Relaxed point defects in Pb3O4 (P42/mbc)

Each is one defect in a periodic cell, named by the atoms that it adds and removes. Nearby atoms may have rearranged, and its site needn't be the most stable one. Unless it was free, the lattice is the bulk crystal's, which may come from another functional.

One interstitial Co atom (CoO32Pb24, charge +3, atomic moments summing to 3.8 μB), loosely relaxed in r2SCAN:
57
Lattice="0 8.9015 -6.6309 8.9015 0 -6.6309 -8.9015 0 -6.6309" pbc="T T T"
Pb 1.454 7.568 -16.465
O -3.185 8.071 -16.531
Pb -0.063 4.345 -14.913
O 2.977 7.317 -14.858
Pb 4.521 8.8 -14.884
O -1.649 5.787 -14.832
Pb -5.755 6.069 -13.259
O -3.674 7.723 -13.259
O -0.988 3.094 -13.237
O 0.796 5.47 -13.236
Pb 3.134 5.797 -13.237
Pb -1.357 7.32 -13.241
O 5.419 7.671 -13.237
O -2.653 1.412 -11.794
Pb -0.069 4.355 -11.564
O -1.668 5.788 -11.65
O 7.462 5.988 -11.552
O 3.028 7.272 -11.568
O -6.045 7.517 -11.587
Pb 4.527 8.798 -11.584
O 1.387 2.747 -11.514
Pb 3.004 3.193 -10.015
O 7.722 3.55 -10.001
O 1.217 5.256 -9.992
Pb 5.904 5.723 -9.973
Pb 1.45 7.589 -10.031
Pb -5.9 3.193 -9.852
O -7.687 5.242 -9.854
Pb -2.986 5.707 -9.851
O -3.172 8.062 -9.92
O 3.399 0.886 -9.828
Pb -1.377 1.269 -9.761
O -1.188 3.579 -9.839
Pb -4.448 0.05 -8.289
O -2.97 1.594 -8.28
O -7.492 2.75 -8.322
Pb 0.098 4.463 -8.264
O -1.412 6.017 -8.296
O 1.708 3.036 -8.211
O 2.756 7.628 -8.19
O 6.242 1.412 -8.029
O 3.777 1.212 -6.6
O -5.281 1.279 -6.577
Co 7.466 1.252 -6.6
Pb -7.448 1.352 -6.61
Pb 1.376 1.517 -6.62
Pb -3.065 3.046 -6.585
Pb 5.308 3.083 -6.6
O -0.722 3.233 -6.618
O 0.803 5.76 -6.595
Pb -1.143 7.324 -6.595
O -2.881 1.502 -4.983
O 1.691 3.02 -5.011
Pb -4.418 0.015 -4.916
Pb 0.086 4.446 -4.949
O 3.371 0.878 -3.397
Pb -1.358 1.239 -3.419

One interstitial Co atom (CoO32Pb24, charge +1), loosely relaxed in r2SCAN:
57
Lattice="0 8.9015 -6.6309 8.9015 0 -6.6309 -8.9015 0 -6.6309" pbc="T T T"
Pb 1.457 7.592 -16.643
O -3.242 8.099 -16.539
Pb 0.093 4.5 -14.87
O -1.374 6.117 -14.897
O 2.872 7.479 -14.916
O -3.598 7.656 -13.357
Pb 3.191 5.971 -13.288
O 5.247 7.688 -13.282
Pb 1.31 1.505 -13.212
O -0.766 3.277 -13.244
O 0.86 5.725 -13.209
Pb -1.292 7.45 -13.189
O -2.873 1.456 -11.672
O 1.635 3.027 -11.62
Pb 0.055 4.485 -11.572
O 7.339 5.924 -11.551
O -1.521 5.965 -11.596
O -5.896 7.273 -11.593
O 2.955 7.368 -11.575
Pb -4.378 8.805 -11.633
Pb 4.47 8.893 -11.603
O 3.365 0.875 -10.029
Pb -5.861 3.163 -9.964
O -1.207 3.588 -9.992
Pb -3.033 5.665 -9.978
Pb 1.438 7.631 -9.959
O -3.183 8.031 -9.954
Pb -1.518 1.263 -9.885
Pb 3.025 3.182 -9.899
O -7.678 5.286 -9.95
O 7.738 3.599 -9.828
O 1.146 5.306 -9.848
Pb 5.944 5.791 -9.817
O -3.166 1.725 -8.434
Pb -4.508 0.03 -8.302
Pb 4.478 0.007 -8.33
O 5.968 1.536 -8.313
O 1.486 2.853 -8.306
Pb -0.07 4.333 -8.266
O -7.288 2.96 -8.248
O 2.82 7.475 -8.219
O -1.738 5.691 -8.127
Pb -3.429 3.031 -6.65
Pb 3.092 5.868 -6.692
O -5.227 1.223 -6.563
O 3.587 1.204 -6.639
Pb 1.458 1.412 -6.616
Pb 5.831 3.002 -6.633
O 0.743 5.548 -6.628
Pb -1.325 7.32 -6.644
O -1.005 3.04 -6.491
Co -1.042 1.162 -6.177
O -2.651 1.365 -5.225
O 1.59 2.964 -5.023
Pb -0.037 4.383 -4.919
O 3.204 0.83 -3.359
Pb -1.312 1.262 -3.235

One interstitial Co atom (CoO32Pb24, charge -1, atomic moments summing to 3.8 μB), loosely relaxed in r2SCAN:
57
Lattice="0 8.9015 -6.6309 8.9015 0 -6.6309 -8.9015 0 -6.6309" pbc="T T T"
Pb 1.386 7.356 -16.699
O -3.259 7.987 -16.596
O -1.358 6.094 -15.016
Pb 0.011 4.414 -14.919
O 2.706 7.251 -14.945
Pb -4.476 8.802 -14.943
O -0.866 3.185 -13.333
Pb 3.132 5.872 -13.286
O -3.576 7.714 -13.305
O 0.811 5.549 -13.242
Pb -5.782 5.798 -13.249
Pb -1.265 7.467 -13.241
O 5.246 7.617 -13.242
Pb 7.544 7.451 -13.131
O 7.169 5.746 -11.703
O -1.641 5.924 -11.69
O 2.878 7.377 -11.666
O -2.862 1.429 -11.608
Pb -0.132 4.372 -11.636
Pb 4.458 8.834 -11.611
O 1.278 2.634 -11.471
O -5.86 7.267 -11.543
Co 1.138 1.069 -10.314
O 1.298 5.234 -10.223
O 3.08 1.032 -10.146
Pb 3.043 3.429 -10.113
O -3.197 8.159 -10.089
Pb -5.909 3.072 -10.036
O -1.359 3.623 -9.995
O -7.694 5.176 -10.002
Pb 1.426 7.565 -10.011
Pb -1.48 1.349 -9.919
O 7.673 3.606 -9.898
Pb 5.932 5.677 -9.858
Pb -3.004 5.859 -9.906
O -1.415 6.297 -8.407
Pb 4.33 0.013 -8.315
O -2.97 1.472 -8.332
O 5.911 1.638 -8.339
O -7.291 2.956 -8.272
Pb 0.057 4.563 -8.312
O 2.887 7.255 -8.321
O 2.01 3.246 -8.156
Pb -7.679 1.339 -6.801
Pb 1.396 1.548 -6.81
O -5.379 1.12 -6.704
Pb -3.126 3.015 -6.71
O -0.841 3.14 -6.667
Pb 5.655 2.948 -6.596
O 3.66 1.315 -6.443
O 0.834 5.713 -6.397
Pb -4.496 0.029 -5.022
O -2.998 1.605 -5.005
Pb -0.087 4.326 -4.997
O 1.398 2.755 -4.92
O 3.228 0.755 -3.299
Pb -1.551 1.231 -3.322

One interstitial Co atom (CoO32Pb24, charge -3), relaxed in r2SCAN:
57
Lattice="0 8.9015 -6.6309 8.9015 0 -6.6309 -8.9015 0 -6.6309" pbc="T T T"
O -3.25 8.005 -16.454
Pb 1.391 7.678 -16.433
O 3.089 7.184 -15.022
Pb 0.051 4.465 -14.921
Pb 4.492 8.869 -14.891
O -1.469 6.055 -14.836
O -0.843 3.276 -13.351
Pb 1.248 1.418 -13.262
O 0.971 5.56 -13.285
Pb 3.311 5.838 -13.274
Pb -1.367 7.607 -13.283
O -3.62 7.719 -13.319
O 5.237 7.583 -13.234
Pb -3.151 2.973 -13.127
O -2.709 1.216 -11.806
Pb -0.02 4.479 -11.651
O -6.372 7.511 -11.673
O 7.342 5.978 -11.551
O -1.363 6.235 -11.575
O 2.984 7.284 -11.598
Pb 4.545 8.763 -11.54
O 1.306 2.735 -11.422
O -1.685 3.661 -10.548
O 1.236 5.31 -10.099
Pb 1.399 7.554 -10.063
Pb -1.458 1.473 -9.968
Pb 3.089 3.048 -9.959
Pb -2.998 5.779 -10.04
Pb -5.845 3.148 -9.911
O 7.672 3.672 -9.878
O -7.69 5.292 -9.929
Pb 5.958 5.674 -9.841
O -2.917 8.109 -9.606
O 2.789 0.891 -9.259
O -3.133 1.736 -8.475
O 5.763 1.741 -8.404
Pb -0.025 4.176 -8.368
Pb -4.525 0.019 -8.279
O -7.385 2.871 -8.33
O 2.797 7.419 -8.293
O -1.867 5.592 -8.155
O 2.365 3.412 -7.924
Pb 1.661 1.654 -6.87
Pb -1.315 7.225 -6.792
O -5.335 1.329 -6.746
O 0.655 5.615 -6.665
Pb -3.273 2.969 -6.615
Pb 2.933 5.908 -6.605
O 3.717 1.111 -6.479
O -0.924 3.04 -6.333
Co -0.808 1.218 -6.21
O -2.399 1.281 -5.282
O 1.686 3.018 -5.002
Pb -4.548 0.025 -4.919
Pb 0.011 4.427 -4.927
O 3.285 0.825 -3.384
Pb -1.412 1.205 -3.166

One interstitial Co atom (CoO32Pb24, charge -2, atomic moments summing to 1 μB), loosely relaxed in r2SCAN:
57
Lattice="0 8.9015 -6.6309 8.9015 0 -6.6309 -8.9015 0 -6.6309" pbc="T T T"
Pb 1.387 7.668 -16.434
O -3.241 8 -16.445
O 3.087 7.186 -15.025
Pb 0.055 4.444 -14.944
O -1.498 5.995 -14.854
Pb 4.48 8.866 -14.87
O -0.837 3.264 -13.367
Pb 1.266 1.412 -13.257
O 0.951 5.572 -13.309
Pb 3.29 5.858 -13.269
Pb -1.386 7.544 -13.329
O -3.622 7.71 -13.312
O 5.238 7.586 -13.222
Pb -3.147 2.996 -13.098
O -2.702 1.225 -11.794
Pb -0.014 4.487 -11.671
O -6.358 7.516 -11.668
O 7.332 5.954 -11.579
O -1.367 6.245 -11.599
O 2.978 7.301 -11.596
Pb 4.556 8.762 -11.528
O 1.306 2.743 -11.428
O -1.685 3.681 -10.565
O 1.223 5.327 -10.105
Pb 1.402 7.568 -10.055
Pb -1.441 1.497 -9.997
Pb 3.093 3.042 -9.975
Pb -2.996 5.797 -10.038
Pb -5.865 3.152 -9.937
O 7.681 3.652 -9.921
O -7.693 5.282 -9.949
Pb 5.938 5.663 -9.874
O -2.905 8.134 -9.565
O 2.783 0.895 -9.241
O -3.073 1.713 -8.423
O 5.743 1.763 -8.386
Pb -0.023 4.201 -8.4
Pb -4.512 0.022 -8.271
O -7.365 2.872 -8.327
O 2.8 7.433 -8.287
O -1.866 5.605 -8.162
O 2.366 3.419 -7.938
Pb 1.7 1.674 -6.897
Pb -1.318 7.237 -6.798
O -5.298 1.337 -6.718
O 0.659 5.61 -6.658
Pb -3.311 2.966 -6.605
Pb 2.943 5.918 -6.607
O 3.74 1.132 -6.463
O -0.932 3.019 -6.368
Co -0.827 1.198 -6.202
O -2.381 1.243 -5.24
O 1.617 2.98 -4.998
Pb -4.542 0.005 -4.907
Pb 0.002 4.437 -4.947
O 3.306 0.834 -3.372
Pb -1.439 1.218 -3.044

One interstitial Co atom (CoO32Pb24, atomic moments summing to 1.1 μB), loosely relaxed in r2SCAN:
57
Lattice="0 8.9015 -6.6309 8.9015 0 -6.6309 -8.9015 0 -6.6309" pbc="T T T"
Pb 1.423 7.59 -16.596
O -3.193 8.053 -16.567
Pb 0.007 4.424 -14.905
O -1.589 5.887 -14.872
O 2.839 7.494 -14.873
Pb -4.42 8.877 -14.913
O 0.818 5.696 -13.277
Pb -5.765 5.883 -13.271
Pb 3.136 5.967 -13.294
Pb -1.311 7.381 -13.29
O -3.626 7.616 -13.253
O 5.281 7.704 -13.27
Pb 1.359 1.483 -13.195
O -0.781 3.235 -13.211
O -2.879 1.509 -11.61
O 1.686 3.046 -11.644
Pb 0.063 4.48 -11.58
O -1.449 6.034 -11.55
O 7.393 6.006 -11.58
O -5.991 7.318 -11.582
O 2.924 7.36 -11.574
Pb -4.416 8.855 -11.592
Pb 4.486 8.884 -11.587
O 3.314 0.89 -9.97
Pb -1.376 1.267 -9.998
O -1.197 3.575 -10.004
Pb -3.014 5.738 -9.989
Pb 5.893 5.735 -9.96
Pb -5.902 3.164 -9.94
O 7.698 3.586 -9.937
O -7.692 5.276 -9.911
O 1.191 5.273 -9.86
Pb 1.438 7.59 -9.917
O -3.206 8.05 -9.897
Pb 2.999 3.189 -9.836
Pb 4.466 0.032 -8.295
O 5.981 1.589 -8.279
O 1.423 2.783 -8.31
O -7.393 2.858 -8.312
Pb -0.079 4.359 -8.269
O -1.663 5.84 -8.224
O 2.872 7.393 -8.244
O -2.688 1.49 -8.097
O 0.794 5.588 -6.655
Pb -1.301 7.398 -6.681
Co -1.292 1.211 -6.625
O 3.632 1.243 -6.609
O -5.191 1.285 -6.626
Pb 1.419 1.376 -6.572
Pb 5.79 3.027 -6.586
Pb -3.436 3.051 -6.58
O -0.997 3.179 -6.579
O -2.68 1.434 -5.127
O 1.561 2.932 -4.988
Pb -0.01 4.432 -4.962
O 3.313 0.863 -3.32
Pb -1.385 1.281 -3.222

One interstitial Co atom (CoO32Pb24, charge +2, atomic moments summing to 2.9 μB), loosely relaxed in r2SCAN:
57
Lattice="0 8.9015 -6.6309 8.9015 0 -6.6309 -8.9015 0 -6.6309" pbc="T T T"
Pb 1.459 7.577 -16.492
O -3.176 8.065 -16.548
Pb -0.041 4.368 -14.902
O -1.579 5.863 -14.862
O 2.96 7.343 -14.871
Pb 4.514 8.825 -14.887
O -1.042 3.165 -13.24
O 0.82 5.497 -13.231
Pb 3.172 5.843 -13.238
Pb -5.759 6.03 -13.238
Pb -1.307 7.353 -13.23
O 5.332 7.628 -13.24
O -3.631 7.71 -13.245
O -2.675 1.421 -11.776
Pb -0.053 4.366 -11.57
O -1.612 5.84 -11.623
O 7.404 5.931 -11.579
O 2.994 7.315 -11.576
O -6.025 7.506 -11.594
Pb 4.522 8.823 -11.582
O 1.387 2.758 -11.528
Pb 2.991 3.193 -10.018
O 7.718 3.56 -9.971
O 1.216 5.26 -9.974
Pb 1.459 7.589 -9.994
O 3.38 0.878 -9.852
O -1.188 3.575 -9.858
O -7.687 5.256 -9.878
Pb -2.994 5.712 -9.878
Pb 5.903 5.718 -9.941
O -3.176 8.063 -9.917
Pb -1.371 1.268 -9.808
Pb -5.91 3.183 -9.85
Pb -4.416 0.023 -8.281
O -2.92 1.554 -8.269
O -7.484 2.777 -8.303
Pb 0.078 4.456 -8.262
O -1.459 5.971 -8.28
O 1.681 3.017 -8.217
O 2.839 7.536 -8.223
O 6.219 1.417 -8.055
O 3.753 1.222 -6.597
Pb -7.431 1.317 -6.611
O -5.236 1.265 -6.593
Co 7.504 1.279 -6.602
Pb 1.352 1.498 -6.619
Pb -3.074 3.031 -6.599
Pb 5.331 3.071 -6.605
O -0.735 3.22 -6.617
O 0.811 5.73 -6.594
Pb -1.22 7.328 -6.595
O -2.877 1.521 -4.96
O 1.647 2.984 -4.988
Pb -4.403 0.016 -4.925
Pb 0.062 4.438 -4.948
O 3.364 0.865 -3.359
Pb -1.361 1.253 -3.381

One interstitial Co atom (CoO32Pb24, charge +4, atomic moments summing to 2.9 μB), loosely relaxed in r2SCAN:
57
Lattice="0 8.9015 -6.6309 8.9015 0 -6.6309 -8.9015 0 -6.6309" pbc="T T T"
O -3.201 8.051 -16.516
Pb 1.45 7.572 -16.436
Pb -0.072 4.342 -14.916
O 3.006 7.297 -14.861
Pb 4.54 8.781 -14.882
O -1.694 5.755 -14.819
Pb -5.762 6.1 -13.256
O -3.699 7.743 -13.252
O -0.98 3.062 -13.239
O 0.772 5.456 -13.235
Pb 3.129 5.781 -13.231
Pb -1.398 7.295 -13.238
O 5.454 7.641 -13.235
O -2.6 1.37 -11.807
O -1.707 5.752 -11.659
Pb -0.076 4.345 -11.558
O 3.042 7.271 -11.572
O -6.104 7.576 -11.607
Pb 4.545 8.785 -11.585
O 1.393 2.727 -11.523
O 7.487 6.043 -11.525
Pb 1.444 7.585 -10.052
Pb 2.998 3.193 -10.015
O 7.728 3.562 -10.017
O 1.213 5.249 -10.002
Pb 5.904 5.718 -9.985
O -3.195 8.033 -9.94
O 3.416 0.91 -9.799
Pb -5.902 3.199 -9.843
O -1.181 3.576 -9.826
O -7.687 5.242 -9.84
Pb -2.992 5.697 -9.848
Pb -1.371 1.26 -9.728
Pb -4.47 0.063 -8.291
O -2.992 1.601 -8.274
O -7.494 2.73 -8.32
Pb 0.106 4.469 -8.263
O -1.411 6.045 -8.312
O 1.725 3.045 -8.207
O 2.726 7.659 -8.192
O 6.295 1.367 -8.022
O 3.813 1.196 -6.601
Co 7.514 1.23 -6.602
O -5.339 1.279 -6.581
Pb -7.463 1.357 -6.611
Pb 1.417 1.528 -6.611
Pb -3.058 3.067 -6.588
Pb 5.349 3.072 -6.607
O -0.717 3.253 -6.61
O 0.785 5.785 -6.604
Pb -1.15 7.32 -6.603
O -2.928 1.531 -4.973
O 1.725 3.049 -5.018
Pb 0.102 4.466 -4.95
Pb -4.449 0.034 -4.912
Pb -1.357 1.247 -3.459
O 3.396 0.911 -3.418
